Relaxed point defects in SiTe3O12Na2FH (Cm)

Each is one defect in a periodic cell, named by the atoms that it adds and removes. Nearby atoms may have rearranged, and its site needn't be the most stable one. Unless it was free, the lattice is the bulk crystal's, which may come from another functional.

F in place of one Si atom (F5H4Na8O48Si3Te12, charge -1), loosely relaxed in r2SCAN:
80
Lattice="3.778 -7.1445 -5.7963 -3.778 -7.1445 5.7963 -11.6994 0 0.0907" pbc="T T T"
O -3.925 -7.138 -5.506
O -6.359 -7.779 -4.982
O -4.785 -9.273 -3.853
O 0.979 -8.494 -3.918
O 0.954 -5.807 -3.911
O -4.839 -5.042 -3.876
O -8.168 -7.106 -3.52
Te -3.966 -3.618 -2.876
Te -9.789 -7.139 -2.769
Na -0.893 -9.067 -2.746
Na -6.837 -8.773 -2.655
Na -0.913 -5.241 -2.748
Na -6.86 -5.472 -2.63
F 0.315 -10.741 -1.956
O -3.043 -9.312 -1.896
O -3.068 -5.023 -1.916
F 0.304 -3.566 -1.941
O -5.47 -10.622 -1.761
O -9.106 -8.712 -1.762
O 0.378 -7.152 -1.758
F -5.633 -7.129 -1.811
O -5.486 -3.663 -1.765
O -9.138 -5.557 -1.749
H -10.65 -10.799 -1.198
H -4.863 -7.145 -1.184
H -10.666 -3.485 -1.181
O -6.965 -11.925 -0.438
O -1.189 -8.417 -0.417
O -3.655 -7.156 -0.395
O -1.198 -5.888 -0.413
O -6.975 -2.362 -0.42
O -1.1 -12.574 -0.298
O -7.08 -9.432 -0.307
O -7.096 -4.852 -0.312
O -1.093 -1.751 -0.294
O -9.55 -10.862 -0.209
O -9.559 -3.422 -0.179
Te -8.611 -12.592 0.029
Te -2.922 -12.457 0.033
Si -5.838 -10.665 0.025
Te -2.932 -8.941 0.001
Si -0.042 -7.152 0.014
Te -2.945 -5.365 -0.014
Si -5.85 -3.636 0.032
Te -2.936 -1.85 0.03
Te -8.841 -8.943 0.087
Te -8.853 -5.343 0.096
Te -8.616 -1.694 0.065
O -10.303 -13.63 0.28
O -4.696 -11.998 0.378
O -2.337 -10.669 0.431
O -4.725 -9.377 0.391
O -8.176 -7.142 0.384
O -4.735 -4.929 0.364
O -2.339 -3.636 0.406
O -4.707 -2.308 0.393
O -10.591 -8.457 0.54
O -10.603 -5.835 0.549
O -6.233 -10.748 1.793
O -2.716 -8.576 1.824
O -2.751 -5.716 1.819
O -6.22 -3.58 1.801
O -8.67 -9.381 1.948
O -12.112 -7.157 1.877
O -8.668 -4.924 1.957
Te -1.961 -7.13 2.865
Te -7.725 -3.561 2.932
Na -4.689 -9.017 3.03
Na -10.621 -8.807 3.012
Na -10.605 -5.482 3.002
Na -4.693 -5.308 3.074
O -3.511 -7.171 3.751
O -6.892 -9.363 3.902
F -9.335 -7.152 3.869
O -12.692 -5.719 3.941
O -6.895 -4.972 3.901
O -12.732 -8.505 4.01
H -8.552 -7.155 4.484
O -7.339 -7.161 5.348
F -4.85 -7.194 5.602

F in place of one Si atom (F5H4Na8O48Si3Te12, charge -3), loosely relaxed in r2SCAN:
80
Lattice="3.778 -7.1445 -5.7963 -3.778 -7.1445 5.7963 -11.6994 0 0.0907" pbc="T T T"
F -6.812 -7.126 -5.363
O -4.324 -7.139 -5.398
O -4.757 -9.279 -3.853
O 0.899 -8.521 -3.875
O 0.876 -5.762 -3.868
O -4.764 -5.005 -3.859
O -8.297 -7.124 -3.704
Na -6.879 -8.767 -2.853
Te 1.852 -7.136 -2.914
Na -0.949 -9.072 -2.77
Na -6.884 -5.495 -2.841
Na -0.957 -5.224 -2.744
F 0.28 -10.691 -1.892
O -3.053 -9.311 -1.895
F -5.631 -7.138 -1.855
O -3.059 -4.986 -1.897
F 0.277 -3.592 -1.897
O -5.505 -10.644 -1.768
O -8.993 -8.556 -1.763
O 0.358 -7.149 -1.759
O -9.019 -5.705 -1.759
O -5.511 -3.638 -1.77
H -10.626 -10.688 -1.191
H -4.858 -7.145 -1.227
H -10.644 -3.587 -1.184
O -1.306 -12.999 -0.376
O -7.013 -11.96 -0.369
O -9.404 -10.654 -0.409
O -1.179 -8.416 -0.401
O -3.628 -7.15 -0.406
O -1.186 -5.879 -0.399
O -9.419 -3.622 -0.377
O -7.007 -2.32 -0.364
O -1.289 -1.333 -0.397
O -7.028 -9.392 -0.299
O -7.04 -4.885 -0.31
Te -8.748 -12.477 0.031
Te -2.96 -12.505 0.024
Si -5.852 -10.661 0.031
Te -2.922 -8.957 0.006
Si -0.022 -7.145 0.003
Te -2.932 -5.338 0.007
Si -5.854 -3.626 0.032
Te -8.741 -1.805 0.037
Te -2.951 -1.794 0.019
Te -8.786 -8.889 0.072
Te -8.793 -5.39 0.078
O -4.724 -4.93 0.349
O -10.572 -12.536 0.439
O -4.714 -11.956 0.384
O -2.286 -10.693 0.362
O -4.713 -9.371 0.367
O -2.292 -3.608 0.375
O -4.706 -2.338 0.399
O -10.559 -8.425 0.503
O -8.101 -7.139 0.508
O -10.566 -5.859 0.508
O -10.561 -1.714 0.453
O -6.22 -10.695 1.809
O -2.742 -8.584 1.84
O -2.758 -5.725 1.84
O -6.22 -3.598 1.804
O -8.706 -9.4 1.916
O -12.099 -7.147 1.87
O -8.705 -4.896 1.926
Te -7.745 -10.73 2.926
Te -1.934 -7.151 2.871
Te -7.741 -3.562 2.923
Na -10.594 -8.809 3.037
Na -10.595 -5.468 3.05
Na -4.681 -8.969 3.196
Na -4.66 -5.334 3.246
O -3.456 -7.159 3.813
O -6.961 -9.309 3.87
F -9.43 -7.144 3.926
O -6.948 -4.98 3.872
O -12.683 -8.55 3.956
O -12.689 -5.744 3.954
H -8.646 -7.15 4.623
O -7.598 -7.15 5.464

F in place of one Si atom (F5H4Na8O48Si3Te12, charge +2, atomic moments summing to 2.6 μB), loosely relaxed in r2SCAN:
80
Lattice="3.778 -7.1445 -5.7963 -3.778 -7.1445 5.7963 -11.6994 0 0.0907" pbc="T T T"
O -3.994 -7.145 -5.498
O -6.459 -7.832 -5.079
O 1.105 -8.553 -3.95
O -4.817 -9.271 -3.859
O 0.969 -5.845 -3.921
O -4.897 -5.066 -3.899
O -8.131 -6.937 -3.491
Te -3.98 -3.644 -2.883
Te -3.959 -10.696 -2.849
Na -0.947 -9.045 -2.776
Te 1.833 -7.169 -2.83
Na -0.949 -5.246 -2.768
Na -6.773 -8.799 -2.579
Na -6.783 -5.362 -2.564
F 0.289 -10.697 -1.982
O -3.047 -9.322 -1.864
O -3.094 -5.048 -1.918
F 0.209 -3.529 -1.912
O -9.027 -8.633 -1.789
O 0.299 -7.192 -1.781
F -5.643 -7.098 -1.817
O -9.047 -5.687 -1.784
O -5.464 -10.623 -1.739
O -5.463 -3.657 -1.738
H -10.674 -10.77 -1.24
H -4.883 -7.132 -1.188
H -10.73 -3.497 -1.198
O -6.952 -11.945 -0.441
O -3.669 -7.158 -0.359
O -1.199 -5.9 -0.394
O -6.969 -2.364 -0.444
O -1.093 -1.597 -0.383
O -1.072 -12.492 -0.297
O -9.533 -10.846 -0.251
O -7.066 -9.435 -0.301
O -1.191 -8.446 -0.341
O -7.074 -4.873 -0.305
O -9.528 -3.472 -0.235
Te -8.606 -12.572 0.008
Te -2.955 -12.453 0.028
Si -5.844 -10.683 0.032
Te -2.941 -8.935 0.025
Si -0.043 -7.165 0.016
Te -2.94 -5.372 -0.015
Si -5.861 -3.638 0.047
Te -3.013 -1.885 0.006
Te -8.817 -8.939 0.099
Te -8.817 -5.374 0.118
Te -8.611 -1.739 0.056
O -10.382 -13.754 0.157
F -0.923 -0.285 0.164
O -2.266 -3.608 0.328
O -4.714 -12.037 0.406
O -4.706 -9.423 0.445
O -8.146 -7.156 0.435
O -4.698 -4.878 0.42
O -4.749 -2.268 0.445
O -2.307 -10.693 0.48
O -10.576 -8.464 0.488
O -10.59 -5.837 0.466
O -6.251 -10.772 1.796
O -2.748 -5.713 1.845
O -6.246 -3.568 1.807
O -2.8 -8.497 1.89
O -12.056 -7.157 1.878
O -8.679 -9.402 1.956
O -8.67 -4.92 1.967
Na -4.787 -9.04 2.878
Te -1.894 -7.1 2.853
Na -10.631 -8.829 2.996
Na -10.6 -5.451 2.993
Na -4.731 -5.204 2.955
F -9.355 -7.154 3.844
O -6.88 -9.369 3.903
O -3.44 -7.047 3.894
O -12.682 -5.698 3.926
O -6.89 -4.976 3.918
O -12.776 -8.507 4.01
H -8.562 -7.147 4.401
O -7.21 -7.167 5.305

F in place of one Si atom (F5H4Na8O48Si3Te12, charge -2, atomic moments summing to 0.9 μB), loosely relaxed in r2SCAN:
80
Lattice="3.778 -7.1445 -5.7963 -3.778 -7.1445 5.7963 -11.6994 0 0.0907" pbc="T T T"
F -6.844 -7.148 -5.427
O -4.352 -7.142 -5.354
O 0.93 -8.525 -3.89
O 0.921 -5.765 -3.89
O -4.778 -9.303 -3.845
O -4.782 -4.981 -3.847
O -8.269 -7.136 -3.705
Te 1.889 -7.142 -2.897
Na -0.934 -9.067 -2.762
Na -6.856 -8.771 -2.822
Na -6.858 -5.507 -2.811
Na -0.934 -5.221 -2.757
F 0.248 -10.725 -1.86
O -3.048 -9.325 -1.895
O -3.051 -4.972 -1.898
F 0.241 -3.554 -1.858
O -8.986 -8.577 -1.765
F -5.594 -7.143 -1.83
O 0.377 -7.147 -1.776
O -8.997 -5.704 -1.764
O -5.494 -10.672 -1.745
O -5.493 -3.612 -1.745
H -10.654 -10.703 -1.167
H -4.828 -7.145 -1.198
H -10.663 -3.575 -1.166
O -1.371 -13.236 -0.421
O -9.41 -10.656 -0.382
O -1.155 -8.427 -0.423
O -3.594 -7.147 -0.359
O -1.158 -5.866 -0.425
O -9.413 -3.627 -0.377
O -1.37 -1.054 -0.429
O -7.025 -11.959 -0.346
O -7.013 -9.386 -0.297
O -7.018 -4.896 -0.303
O -7.019 -2.325 -0.342
Te -8.761 -12.481 0.047
Te -3.023 -12.53 0.026
Si -5.864 -10.658 0.046
Te -2.887 -8.979 -0.001
Si 0.001 -7.144 -0.004
Te -2.889 -5.313 -0.002
Si -5.863 -3.63 0.046
Te -8.755 -1.804 0.047
Te -3.018 -1.762 0.027
Te -8.777 -8.892 0.079
Te -8.781 -5.392 0.079
O -2.228 -10.777 0.29
O -2.226 -3.515 0.288
O -10.589 -12.553 0.435
O -4.74 -11.958 0.438
O -4.671 -9.398 0.382
O -4.673 -4.893 0.373
O -4.735 -2.335 0.447
O -10.587 -1.731 0.43
O -10.547 -8.424 0.499
O -8.087 -7.141 0.494
O -10.553 -5.859 0.499
O -6.22 -10.656 1.827
O -2.664 -8.646 1.833
O -2.669 -5.645 1.832
O -6.221 -3.636 1.827
O -8.689 -9.37 1.936
O -12.087 -7.143 1.859
O -8.693 -4.916 1.936
Te -7.747 -10.715 2.932
Te -1.923 -7.145 2.854
Te -7.747 -3.576 2.933
Na -10.624 -8.838 3.021
Na -10.626 -5.449 3.025
Na -4.7 -8.963 3.098
Na -4.69 -5.319 3.117
O -3.502 -7.146 3.703
O -6.948 -9.281 3.9
F -9.504 -7.145 3.922
O -6.95 -5.014 3.898
O -12.695 -8.531 3.97
O -12.7 -5.758 3.971
H -8.762 -7.146 4.622
O -7.681 -7.147 5.504

F in place of one Te atom (F5H4Na8O48Si4Te11, charge +1), loosely relaxed in r2SCAN:
80
Lattice="3.778 -7.1445 -5.7963 -3.778 -7.1445 5.7963 -11.6994 0 0.0907" pbc="T T T"
O -4.117 -7.332 -5.269
O 0.99 -8.547 -3.874
O -8.33 -7.181 -3.942
O 0.97 -5.757 -3.891
O -4.916 -9.451 -3.846
Na -6.823 -8.823 -2.784
Te -9.812 -7.146 -2.802
Na -6.755 -5.43 -2.769
Na -0.971 -5.287 -2.792
Na -0.906 -9.141 -2.747
F 0.354 -10.884 -1.924
O -3.064 -9.357 -1.864
F -5.573 -7.131 -1.939
O -3.067 -4.936 -1.926
F 0.207 -3.592 -1.925
O -8.908 -8.555 -1.81
O 0.383 -7.127 -1.784
O -8.901 -5.744 -1.846
O -5.463 -3.548 -1.772
O -5.464 -10.748 -1.651
H -10.546 -11.062 -1.334
H -4.787 -7.151 -1.337
H -10.726 -3.588 -1.216
O -3.55 -7.145 -0.492
O -1.221 -13.066 -0.367
O -6.989 -9.499 -0.383
O -1.085 -8.455 -0.422
O -1.161 -5.861 -0.388
O -7.028 -4.817 -0.378
O -9.485 -3.569 -0.357
O -1.202 -1.347 -0.375
O -7.021 -2.336 -0.316
F -9.459 -13.364 -0.074
O -9.369 -10.693 -0.056
Te -2.955 -12.49 0.041
Te -2.819 -8.908 0.011
Te -8.757 -5.353 0.049
Te -2.915 -5.349 -0.014
Si -5.837 -3.598 0.047
Si -0.098 -0.113 -0.032
Si -5.659 -10.474 0.108
Te -8.698 -8.814 0.099
Si -11.669 -7.125 0.087
Te -8.783 -1.787 0.07
Te -2.952 -1.819 0.062
O -4.698 -4.891 0.34
O -4.742 -11.936 0.424
O -8.302 -11.491 0.43
O -2.258 -10.722 0.386
O -4.607 -9.257 0.448
O -7.969 -7.089 0.391
O -10.512 -5.831 0.444
O -2.261 -3.583 0.393
O -4.712 -2.293 0.431
O -10.704 -13.037 0.524
O -10.476 -8.387 0.453
O -10.547 -1.291 0.492
O -8.619 -11.886 1.748
O -6.178 -10.646 1.785
O -12.047 -7.165 1.821
O -2.874 -5.844 1.824
O -6.212 -3.629 1.836
O -2.696 -8.521 1.886
O -8.626 -4.991 1.942
O -8.509 -9.166 1.978
Te -7.696 -10.613 2.944
Te -7.74 -3.612 2.945
Na -4.663 -9.009 3.023
Na -10.566 -8.78 3.05
Te -13.553 -7.096 2.988
Na -10.626 -5.469 2.974
Na -4.775 -5.35 2.978
O -12.725 -5.624 3.76
O -6.819 -9.262 3.946
O -6.875 -5.021 3.937
O -12.694 -8.528 3.979
O -3.41 -7.161 4.022
F -9.482 -7.068 4.033
H -8.709 -7.117 4.642
O -7.455 -7.148 5.487

F in place of one Te atom (F5H4Na8O48Si4Te11, charge +3, atomic moments summing to 1.7 μB), loosely relaxed in r2SCAN:
80
Lattice="3.778 -7.1445 -5.7963 -3.778 -7.1445 5.7963 -11.6994 0 0.0907" pbc="T T T"
O -4.347 -7.109 -5.289
O -7.603 -6.409 -4.324
O 0.67 -7.785 -3.952
O 0.668 -6.472 -4.005
O -4.912 -9.304 -3.861
O -4.896 -4.938 -3.817
Na -0.935 -9.242 -2.958
Te -3.906 -3.584 -2.857
Na -6.88 -8.769 -2.714
Na -0.939 -5.341 -2.655
Na -6.634 -5.451 -2.481
F -9.252 -6.773 -2.274
O -8.906 -5.394 -1.982
F 0.184 -10.83 -1.911
O -3.027 -9.336 -1.885
F 0.206 -3.579 -1.898
O -9.117 -8.907 -1.796
F -5.545 -7.223 -1.835
O -3.064 -4.99 -1.83
O -5.459 -10.698 -1.73
O -5.383 -3.486 -1.693
O -0.355 -7.859 -1.288
H -10.776 -10.758 -1.19
H -4.767 -7.208 -1.221
H -10.713 -3.558 -1.201
O -1.261 -13.124 -0.542
O -7.006 -11.995 -0.374
O -3.57 -7.186 -0.356
O -9.452 -3.52 -0.378
O -7.016 -9.45 -0.286
O -6.997 -4.784 -0.343
O -6.998 -2.23 -0.328
Te -2.984 -12.55 -0.179
O -9.507 -10.721 -0.223
O -1.006 -8.62 -0.177
O -1.191 -5.86 -0.245
Te -2.953 -1.792 -0.059
Si -5.865 -10.724 0.048
Te -2.967 -9.016 0.003
Te -8.74 -5.305 0.018
Te -8.711 -12.49 0.113
Te -8.755 -8.894 0.112
O -8.036 -7.092 0.145
O -10.547 -5.782 0.129
Te -2.93 -5.322 0.077
Si -5.852 -3.53 0.057
Te -8.75 -1.738 0.054
O -1.172 -1.299 0.093
O -10.687 -12.882 0.316
Si -11.627 -7.046 0.314
O -10.521 -1.253 0.35
O -4.692 -12.104 0.402
O -2.273 -10.823 0.362
O -4.699 -4.853 0.442
O -4.697 -9.47 0.465
O -2.299 -3.515 0.518
O -4.682 -2.214 0.489
O -10.424 -8.278 0.707
O -6.191 -10.835 1.816
O -2.626 -8.599 1.85
O -6.252 -3.541 1.797
O -2.844 -5.806 1.94
O -8.716 -4.927 1.885
O -8.507 -9.279 1.985
O -12.02 -6.985 1.974
Na -4.671 -9.14 2.822
Te -1.903 -7.149 2.909
Na -4.833 -5.33 2.888
Te -7.782 -3.539 2.883
Na -10.559 -8.876 3.038
Na -10.651 -5.346 3.107
O -6.91 -4.993 3.783
O -6.657 -9.391 3.908
O -3.507 -7.297 3.932
F -9.535 -7.102 3.855
O -12.65 -8.493 3.959
O -12.867 -5.707 4.06
H -8.729 -7.163 4.405
O -7.396 -7.202 5.104
Si -3.812 -7.22 5.635

F in place of one Te atom (F5H4Na8O48Si4Te11, charge -1, atomic moments summing to 1.7 μB), loosely relaxed in r2SCAN:
80
Lattice="3.778 -7.1445 -5.7963 -3.778 -7.1445 5.7963 -11.6994 0 0.0907" pbc="T T T"
O -4.027 -7.443 -5.235
O 0.89 -8.497 -3.889
O -8.377 -7.199 -3.939
O 0.968 -5.727 -3.869
Te 1.848 -7.142 -2.892
Na -6.847 -8.853 -2.765
Na -6.786 -5.48 -2.787
Na -0.949 -9.15 -2.72
Na -0.885 -5.189 -2.69
F -5.543 -7.146 -2.014
O -3.114 -9.369 -1.875
O -8.938 -8.539 -1.883
O -3.001 -4.879 -1.918
O -5.458 -3.713 -1.948
F 0.256 -3.509 -1.858
F 0.299 -10.677 -1.844
O 0.346 -7.096 -1.781
O -8.935 -5.741 -1.849
O -5.524 -10.861 -1.647
H -4.772 -7.139 -1.373
H -10.652 -3.568 -1.145
H -10.428 -10.67 -0.996
O -1.178 -8.405 -0.473
O -3.59 -7.106 -0.532
O -7.072 -9.543 -0.371
O -1.181 -5.828 -0.358
O -7.057 -2.465 -0.43
O -1.24 -1.288 -0.367
O -1.249 -13.029 -0.33
O -9.53 -10.668 -0.308
O -7.021 -4.938 -0.347
O -9.482 -3.606 -0.34
F -9.458 -13.252 0.033
Te -8.85 -8.987 0.002
Te -2.891 -8.889 0.015
Si -0.015 -7.132 0.013
Te -2.938 -5.321 -0.008
Si -0.075 -0.058 0.003
Te -2.97 -12.454 0.067
Te -8.772 -5.439 0.065
Si -5.904 -3.64 0.072
Te -8.777 -1.81 0.052
Te -2.997 -1.784 0.055
Si -5.774 -10.536 0.151
O -4.69 -9.252 0.304
O -8.09 -7.211 0.344
O -4.722 -4.871 0.301
O -4.767 -2.303 0.349
O -7.186 -11.999 0.368
O -2.289 -10.686 0.419
O -10.543 -8.35 0.45
O -2.291 -3.542 0.381
O -4.733 -11.92 0.511
O -10.562 -5.81 0.453
O -10.543 -1.288 0.483
O -10.718 -13.022 0.661
O -7.924 -12.09 1.455
O -12.11 -7.248 1.787
O -2.936 -5.811 1.815
O -6.265 -3.628 1.828
O -6.038 -10.373 1.91
O -8.622 -9.301 1.897
O -2.793 -8.44 1.878
O -8.762 -2.386 1.941
O -8.603 -5.074 1.959
Te -7.637 -10.584 2.901
Na -10.631 -8.845 2.989
Te -13.547 -7.015 3.004
Na -10.624 -5.512 2.978
Te -7.788 -3.64 2.966
Na -4.661 -8.909 3.123
Na -4.626 -5.164 3.189
O -12.659 -5.608 3.71
O -6.928 -9.167 3.95
O -12.734 -8.53 3.974
F -9.471 -7.151 3.991
O -6.877 -5.016 3.958
O -3.404 -7.1 4.062
H -8.712 -7.145 4.627
O -7.507 -7.112 5.514

F in place of one Te atom (F5H4Na8O48Si4Te11, charge -3, atomic moments summing to 1.7 μB), loosely relaxed in r2SCAN:
80
Lattice="3.778 -7.1445 -5.7963 -3.778 -7.1445 5.7963 -11.6994 0 0.0907" pbc="T T T"
O -4.032 -7.348 -5.281
O -8.369 -7.173 -3.961
O 0.947 -8.49 -3.917
O 0.981 -5.734 -3.902
O -4.809 -4.956 -3.783
Te 1.861 -7.134 -2.906
Na -0.912 -9.114 -2.751
Na -6.724 -5.469 -2.82
Na -0.945 -5.196 -2.765
Na -6.823 -8.871 -2.736
F 0.299 -10.654 -1.885
O -3.06 -9.349 -1.888
O -8.904 -8.483 -1.861
F -5.657 -7.201 -1.855
O -8.943 -5.712 -1.861
F 0.257 -3.551 -1.867
O 0.336 -7.096 -1.808
O -2.977 -4.897 -1.834
O -5.429 -10.708 -1.73
O -5.484 -3.465 -1.699
H -4.84 -7.179 -1.274
H -10.639 -3.565 -1.146
H -10.347 -10.641 -1.024
O -1.189 -8.416 -0.468
O -3.628 -7.15 -0.493
O -1.242 -13.058 -0.392
O -9.461 -10.647 -0.391
O -7.057 -4.864 -0.358
O -1.213 -1.324 -0.387
O -7.031 -9.445 -0.347
O -1.192 -5.868 -0.311
O -9.497 -3.565 -0.345
O -7.052 -2.352 -0.328
O -6.909 -11.934 -0.211
F -9.445 -13.216 0.034
Te -2.954 -12.485 0.023
Te -8.812 -8.974 0.038
Te -2.906 -8.925 0.016
Si -0.018 -7.148 0.014
Te -2.953 -5.342 0.004
Si -5.866 -3.582 0.006
Te -2.968 -1.836 0.024
Si -0.068 -0.059 -0.028
Si -5.857 -10.649 0.115
Te -8.788 -5.405 0.061
Te -8.775 -1.755 0.063
O -4.733 -4.874 0.316
O -2.252 -10.721 0.37
O -4.677 -9.379 0.397
O -10.537 -8.366 0.408
O -8.104 -7.163 0.378
O -10.574 -5.809 0.425
O -4.701 -11.993 0.456
O -2.287 -3.58 0.472
O -4.725 -2.283 0.479
O -10.541 -1.261 0.497
O -10.749 -12.986 0.562
O -12.091 -7.314 1.788
O -3.005 -5.894 1.804
O -6.228 -3.629 1.812
O -6.154 -10.571 1.884
O -8.62 -9.267 1.927
O -2.77 -8.505 1.883
O -8.648 -5.007 1.945
O -8.711 -2.299 1.921
Te -7.788 -10.759 2.871
Te -7.744 -3.596 2.918
Na -4.727 -9.012 3.027
Na -10.587 -8.802 3.023
Te -13.547 -7.037 2.976
Na -4.619 -5.15 3.177
Na -10.584 -5.405 3.354
O -12.722 -5.571 3.612
O -6.906 -9.321 3.943
O -6.869 -5.014 3.918
O -12.716 -8.518 3.976
F -9.392 -7.167 3.979
O -3.4 -7.16 4.035
H -8.614 -7.174 4.61
O -7.453 -7.151 5.448

F in place of one Te atom (F5H4Na8O48Si4Te11, charge -5), loosely relaxed in r2SCAN:
80
Lattice="3.778 -7.1445 -5.7963 -3.778 -7.1445 5.7963 -11.6994 0 0.0907" pbc="T T T"
O -3.832 -7.304 -5.193
O -8.335 -7.154 -3.969
O -4.932 -9.43 -3.872
O 0.961 -8.48 -3.925
O 1.002 -5.742 -3.911
O -4.811 -4.987 -3.726
Te 1.883 -7.122 -2.911
Na -6.751 -5.525 -2.911
Na -0.96 -9.043 -2.822
Na -6.823 -8.906 -2.758
Na -0.882 -5.153 -2.732
F 0.266 -10.555 -1.954
O -3.049 -9.357 -1.896
O -8.879 -8.462 -1.871
F -5.643 -7.214 -1.898
O -8.933 -5.689 -1.88
O 0.346 -7.092 -1.817
O -2.939 -4.905 -1.835
F 0.34 -3.551 -1.84
O -5.458 -10.717 -1.738
O -5.436 -3.466 -1.707
H -4.829 -7.196 -1.31
H -10.309 -10.559 -1.031
H -10.478 -3.531 -1.044
O -1.177 -8.395 -0.485
O -3.628 -7.169 -0.516
O -7.103 -2.484 -0.456
O -1.286 -13.123 -0.441
O -9.446 -10.598 -0.423
O -6.959 -9.247 -0.297
O -1.196 -5.872 -0.296
O -7.029 -4.934 -0.345
O -9.485 -3.533 -0.319
O -1.183 -1.37 -0.342
O -7.013 -11.769 -0.14
Te -2.966 -12.485 0
Te -8.772 -8.932 0.039
Te -2.885 -8.948 0.001
Te -2.962 -5.36 -0.003
Te -8.812 -5.35 0.044
Si -5.886 -3.598 -0.024
Te -2.967 -1.85 0.023
Si -5.919 -10.649 0.117
Si -11.7 -7.142 0.101
Te -8.628 -1.556 0.121
F -9.47 -13.209 0.187
O -10.87 -12.856 0.318
O -2.196 -10.725 0.337
O -4.738 -4.886 0.297
O -4.723 -12.047 0.402
O -4.638 -9.435 0.406
O -10.528 -8.369 0.401
O -8.159 -7.115 0.407
O -10.593 -5.797 0.386
O -2.302 -3.602 0.495
O -4.731 -2.298 0.478
O -10.483 -1.199 0.49
O -12.082 -7.306 1.789
O -3.049 -5.947 1.781
O -6.258 -3.608 1.778
O -6.107 -10.537 1.926
O -8.617 -9.291 1.92
O -2.725 -8.54 1.869
O -8.677 -4.996 1.937
Te -7.757 -10.775 2.858
Te -7.764 -3.599 2.911
Na -10.583 -8.839 3.027
Te -13.552 -7.048 2.975
Na -4.66 -9.066 3.066
Na -4.576 -5.124 3.218
O -12.816 -5.538 3.599
Na -10.647 -5.462 3.682
F -9.34 -7.223 3.938
O -6.86 -5.016 3.879
O -6.881 -9.333 3.951
O -12.666 -8.447 3.998
O -3.432 -7.234 3.986
H -8.581 -7.221 4.611
O -7.449 -7.186 5.435
Si -3.823 -7.206 5.742

F in place of one Te atom (F5H4Na8O48Si4Te11, charge +2, atomic moments summing to 0.8 μB), loosely relaxed in r2SCAN:
80
Lattice="3.778 -7.1445 -5.7963 -3.778 -7.1445 5.7963 -11.6994 0 0.0907" pbc="T T T"
O -4.339 -7.095 -5.288
O -7.6 -6.431 -4.328
O 0.46 -6.535 -4.158
O 1.069 -7.818 -4.106
O -4.878 -9.3 -3.851
O -4.913 -4.941 -3.816
Na -0.874 -9.146 -3.028
Te -3.981 -10.686 -2.872
Te -3.922 -3.587 -2.838
Na -6.852 -8.768 -2.69
Na -0.974 -5.402 -2.746
Na -6.648 -5.455 -2.467
F -9.313 -6.712 -2.296
O -8.913 -5.368 -1.96
F 0.239 -3.674 -1.975
F 0.159 -10.792 -1.908
O -3.004 -9.325 -1.862
O -9.115 -8.891 -1.774
F -5.528 -7.211 -1.81
O -3.08 -5.014 -1.832
O -5.471 -10.651 -1.729
O -5.42 -3.513 -1.7
O -0.348 -7.881 -1.271
H -10.803 -10.727 -1.183
H -4.756 -7.209 -1.187
H -10.714 -3.607 -1.25
O -1.291 -13.168 -0.483
O -7.041 -11.96 -0.385
O -9.454 -3.513 -0.355
O -7.015 -9.43 -0.27
O -3.553 -7.195 -0.331
O -1.188 -5.861 -0.253
O -6.998 -4.776 -0.317
O -6.999 -2.229 -0.315
O -9.532 -10.71 -0.209
O -1.109 -1.415 -0.221
Te -3.024 -12.611 -0.089
O -1.008 -8.607 -0.143
Te -2.968 -9.04 0.034
Te -8.744 -5.298 0.036
Te -2.942 -1.755 -0.03
Te -8.731 -12.482 0.114
Si -5.867 -10.721 0.059
Te -8.76 -8.89 0.126
O -8.043 -7.084 0.15
O -10.548 -5.778 0.146
Te -2.927 -5.309 0.077
Si -5.838 -3.525 0.069
Te -8.746 -1.729 0.066
O -10.703 -12.882 0.327
Si -11.635 -7.038 0.316
O -4.741 -12.062 0.369
O -2.298 -10.843 0.406
O -4.705 -4.869 0.438
O -10.51 -1.249 0.37
O -4.71 -9.453 0.494
O -2.313 -3.516 0.538
O -4.687 -2.231 0.463
O -10.428 -8.266 0.72
O -6.217 -10.837 1.823
O -6.238 -3.545 1.821
O -2.616 -8.603 1.873
O -2.836 -5.795 1.937
O -8.705 -4.922 1.907
O -8.524 -9.288 1.993
O -12.012 -6.963 1.98
Na -4.675 -9.145 2.913
Te -1.895 -7.134 2.906
Na -4.832 -5.315 2.931
Na -10.556 -8.872 3.057
Na -10.643 -5.335 3.123
F -9.544 -7.094 3.846
O -6.701 -9.426 3.931
O -3.48 -7.251 3.928
O -6.902 -4.973 3.854
O -12.643 -8.471 3.97
O -12.868 -5.689 4.056
H -8.692 -7.175 4.349
O -7.4 -7.216 5.002
Si -3.838 -7.246 5.621
